Relaxed point defects in Ag2GeO3 (P212121)

Each is one defect in a periodic cell, named by the atoms that it adds and removes. Nearby atoms may have rearranged, and its site needn't be the most stable one. Unless it was free, the lattice is the bulk crystal's, which may come from another functional.

One interstitial F atom (Ag32FGe16O48, atomic moments summing to 1 μB), loosely relaxed in HSE06:
97
Lattice="9.3054 6.9873 0 9.3054 -6.9873 0 0 6.9873 -10.5697" pbc="T T T"
O 7.538 4.125 -10.218
O 7.72 11.032 -10.121
O 12.435 11.045 -10.099
O 12.707 4.011 -10.038
O 12.6 8.097 -9.974
O 8.159 8.155 -9.961
O 8.067 1.256 -9.941
Ge 6.856 2.578 -9.888
O 3.35 8.245 -9.9
Ge 6.942 9.497 -9.885
Ge 11.545 9.588 -9.877
Ge 11.517 2.741 -9.812
F 10.302 4.414 -9.696
Ag 11.46 6.214 -9.521
Ag 1.96 6.133 -9.309
Ag 6.595 6.09 -9.267
Ag 15.927 6.082 -9.296
O 10.706 9.439 -8.352
O 10.783 2.347 -8.256
O 6.039 2.438 -8.335
O 6.159 9.354 -8.329
Ag 4.587 4.213 -8.162
Ag 9.224 11.218 -8.198
Ag 13.964 4.167 -8.11
Ag 9.011 3.966 -7.884
Ag 9.364 0.716 -7.693
Ag 4.69 7.689 -7.736
Ag 9.346 7.711 -7.68
Ag 14.052 7.686 -7.662
O 12.486 6.034 -7.636
O 3.208 5.947 -7.532
O 7.891 5.982 -7.506
O 17.189 6.008 -7.507
Ag 2.696 2.587 -6.58
Ag 12.04 2.556 -6.552
Ag 7.377 9.553 -6.572
Ag 7.233 2.496 -6.466
Ge 11.678 6.076 -6.059
Ge 11.682 -0.954 -5.995
Ge 7.05 -0.944 -5.966
O 5.892 4.689 -5.952
O 10.521 4.711 -5.959
O 15.182 4.679 -5.97
Ge 7.035 6.077 -5.981
O 1.21 4.666 -5.933
O 10.866 7.581 -5.779
O 6.2 0.54 -5.677
O 10.895 0.558 -5.704
O 6.204 7.575 -5.734
O 3.937 2.878 -4.859
O 8.565 2.927 -4.827
O 13.207 2.917 -4.83
O 17.845 2.888 -4.835
O 3.557 5.751 -4.672
O 12.862 5.807 -4.745
Ge 9.362 -2.594 -4.587
O 8.196 -1.228 -4.624
Ge 4.732 4.398 -4.62
Ge 9.371 4.447 -4.602
Ge 14.016 4.436 -4.626
O 8.202 5.81 -4.644
Ag 9.67 0.898 -4.016
Ag 14.327 0.914 -4.002
Ag 9.678 7.899 -4.008
Ag 5.015 0.878 -3.936
O 5.59 4.521 -3.094
O 14.858 4.531 -3.093
O 10.218 4.551 -3.07
O 10.201 -2.527 -3.05
Ag 2.408 2.757 -2.863
Ag 7.054 2.785 -2.879
Ag 11.705 2.806 -2.914
Ag 16.353 2.805 -2.848
Ag 11.619 -0.787 -2.558
Ag 6.9 6.318 -2.406
Ag 11.55 6.286 -2.41
Ag 6.874 -0.71 -2.3
O 8.404 1.029 -2.252
O 13.028 1.012 -2.258
O 3.726 0.997 -2.2
O 17.712 1.051 -2.222
Ag 8.928 -2.559 -1.254
Ag 13.663 -2.649 -1.322
Ag 13.596 4.416 -1.305
Ag 8.905 4.452 -1.299
Ge 9.296 1.009 -0.754
Ge 9.259 -6.012 -0.684
Ge 13.852 0.886 -0.722
O 10.403 2.412 -0.676
O 10.46 -4.687 -0.646
O 10.273 -0.443 -0.605
Ge 4.517 0.942 -0.624
O 5.787 2.224 -0.647
O 14.965 2.27 -0.625
O 5.329 -0.582 -0.398
O 14.666 -0.609 -0.431
O 10 6.411 -0.435

One interstitial F atom (Ag32FGe16O48, charge -1), relaxed in HSE06:
97
Lattice="9.3054 6.9873 0 9.3054 -6.9873 0 0 6.9873 -10.5697" pbc="T T T"
O 7.478 4.188 -10.291
O 7.683 11.063 -10.121
O 12.402 11.104 -10.133
O 8.119 1.315 -9.957
O 12.681 3.94 -10.039
O 12.716 8.226 -9.966
Ge 6.881 2.614 -9.945
Ge 11.486 2.666 -9.861
F 10.176 4.069 -9.944
O 3.379 8.189 -9.884
O 8.128 8.199 -9.937
Ge 6.913 9.526 -9.879
Ge 11.568 9.603 -9.903
Ag 1.957 6.129 -9.288
Ag 6.609 6.118 -9.257
Ag 11.359 6.115 -9.323
Ag 15.925 6.113 -9.3
O 6.067 2.477 -8.387
O 10.732 9.497 -8.366
O 10.814 2.293 -8.261
O 6.131 9.403 -8.318
Ag 4.582 4.231 -8.198
Ag 9.219 11.23 -8.215
Ag 13.919 4.202 -8.128
Ag 9.138 4.085 -7.939
Ag 9.373 0.713 -7.695
Ag 4.693 7.709 -7.738
Ag 9.409 7.702 -7.713
Ag 14.038 7.739 -7.732
O 3.221 5.967 -7.497
O 7.895 5.988 -7.497
O 12.577 6.048 -7.484
O 17.186 6.025 -7.508
Ag 7.29 2.543 -6.557
Ag 2.698 2.605 -6.595
Ag 12.049 2.56 -6.554
Ag 7.384 9.562 -6.586
Ge 7.038 -0.908 -5.969
Ge 11.686 -0.931 -5.965
O 5.873 4.699 -5.95
O 15.169 4.718 -5.954
Ge 7.035 6.074 -5.975
Ge 11.708 6.101 -5.97
O 1.208 4.692 -5.935
O 10.546 4.729 -5.93
O 6.224 0.595 -5.691
O 10.901 0.578 -5.662
O 6.222 7.581 -5.723
O 10.877 7.603 -5.723
O 3.914 2.889 -4.857
O 8.569 2.918 -4.87
O 17.851 2.898 -4.851
O 13.22 2.927 -4.831
Ge 9.354 -2.576 -4.597
O 8.189 -1.21 -4.635
O 12.849 -1.23 -4.631
Ge 4.718 4.405 -4.613
Ge 9.374 4.43 -4.605
Ge 14.025 4.444 -4.597
O 8.195 5.785 -4.64
O 12.851 5.802 -4.622
Ag 5.025 0.885 -3.952
Ag 9.67 0.903 -3.975
Ag 14.32 0.903 -4.006
Ag 9.675 7.887 -3.987
O 10.191 -2.512 -3.065
O 5.57 4.503 -3.084
O 10.207 4.516 -3.065
O 14.885 4.524 -3.076
Ag 2.419 2.761 -2.885
Ag 7.039 2.786 -2.893
Ag 11.713 2.795 -2.895
Ag 16.365 2.771 -2.882
Ag 11.571 -0.774 -2.406
Ag 6.885 6.277 -2.4
Ag 6.877 -0.68 -2.319
O 13.031 1.004 -2.264
Ag 11.536 6.266 -2.341
O 3.752 0.967 -2.209
O 17.699 0.982 -2.234
O 8.381 1.073 -2.24
Ag 13.635 -2.638 -1.301
Ag 8.871 -2.541 -1.327
Ag 8.884 4.396 -1.307
Ag 13.621 4.413 -1.298
O 10.593 -4.91 -0.768
Ge 9.263 -6.082 -0.706
Ge 13.867 0.913 -0.727
Ge 9.27 0.988 -0.728
O 15.038 2.258 -0.708
O 10.395 2.394 -0.669
Ge 4.528 0.927 -0.628
O 5.768 2.239 -0.644
O 10.143 -0.481 -0.535
O 5.367 -0.583 -0.404
O 14.683 -0.591 -0.449
O 9.933 6.319 -0.394

One interstitial F atom (Ag32FGe16O48, charge +1), loosely relaxed in HSE06:
97
Lattice="9.3054 6.9873 0 9.3054 -6.9873 0 0 6.9873 -10.5697" pbc="T T T"
O 7.524 10.981 -10.313
O 12.362 3.982 -10.065
O 7.741 4.081 -10.076
O 7.937 1.233 -9.955
O 3.316 7.993 -9.975
O 8.032 8.193 -9.965
Ge 6.733 9.445 -10.023
Ge 11.582 2.454 -9.851
O 12.685 8.097 -9.879
O 12.421 10.941 -9.915
Ge 6.83 2.644 -9.78
Ge 11.521 9.457 -9.809
Ag 2.082 5.938 -9.335
Ag 11.221 6.009 -9.307
Ag 15.88 6.016 -9.303
Ag 6.675 6.117 -9.191
O 6.011 9.44 -8.412
O 10.685 2.356 -8.344
O 10.605 9.416 -8.318
O 6.066 2.498 -8.224
Ag 9.126 11.135 -8.25
Ag 9.24 4.161 -8.105
Ag 13.862 4.171 -8.129
Ag 4.621 4.248 -7.982
Ag 9.388 0.626 -7.676
Ag 4.715 7.74 -7.709
Ag 9.342 7.654 -7.7
Ag 14.016 7.68 -7.658
O 12.516 5.935 -7.545
O 17.189 5.931 -7.545
O 3.307 6.03 -7.426
O 7.905 5.961 -7.417
Ag 7.3 9.57 -6.652
Ag 2.641 2.613 -6.578
Ag 11.964 2.582 -6.545
Ag 7.382 2.592 -6.447
Ge 7.034 -0.949 -6.003
Ge 11.707 6.056 -5.998
Ge 11.718 -0.898 -5.926
O 1.238 4.729 -5.947
O 10.517 4.716 -5.885
O 15.183 4.671 -5.899
Ge 7.037 6.116 -5.898
O 6.235 0.573 -5.781
O 5.899 4.737 -5.84
O 10.885 0.605 -5.702
O 6.239 7.633 -5.662
O 10.922 7.582 -5.739
O 3.909 2.932 -4.892
O 17.839 2.949 -4.929
O 13.147 2.95 -4.783
O 8.204 -1.173 -4.669
O 8.58 2.989 -4.703
O 12.887 5.821 -4.671
Ge 9.362 -2.541 -4.635
Ge 14.016 4.431 -4.551
O 8.207 5.874 -4.56
O 12.832 -1.193 -4.55
Ge 4.702 4.433 -4.545
Ge 9.375 4.513 -4.519
Ag 4.992 0.963 -4.071
Ag 9.603 8.032 -4.133
Ag 9.703 0.937 -3.982
Ag 14.287 0.95 -3.967
O 10.151 -2.479 -3.069
Ag 16.325 2.844 -2.965
O 5.52 4.463 -2.998
O 14.847 4.504 -3.003
O 10.242 4.73 -2.988
Ag 2.379 2.916 -2.913
Ag 11.669 2.869 -2.857
Ag 6.956 2.716 -2.831
Ag 11.415 6.63 -2.728
Ag 6.903 -0.666 -2.486
Ag 11.558 -0.717 -2.359
Ag 6.85 6.257 -2.405
O 3.624 1.148 -2.35
O 8.417 1.059 -2.255
O 17.64 1.094 -2.31
O 13.011 1.103 -2.198
Ag 8.881 -2.551 -1.287
O 3.365 -1.056 -1.258
Ag 8.869 4.293 -1.348
Ag 13.596 -2.661 -1.208
Ag 4.5 -2.628 -0.927
Ge 4.386 0.562 -0.811
Ge 9.049 -5.819 -0.743
Ge 9.213 0.933 -0.701
Ge 13.843 0.954 -0.671
O 5.531 2.064 -0.701
O 10.403 -4.718 -0.646
O 10.409 2.29 -0.627
O 5.661 -0.625 -0.463
O 10.026 -0.585 -0.469
O 14.735 -0.513 -0.488
O 14.907 2.435 -0.53
F 9.747 6.553 -0.395
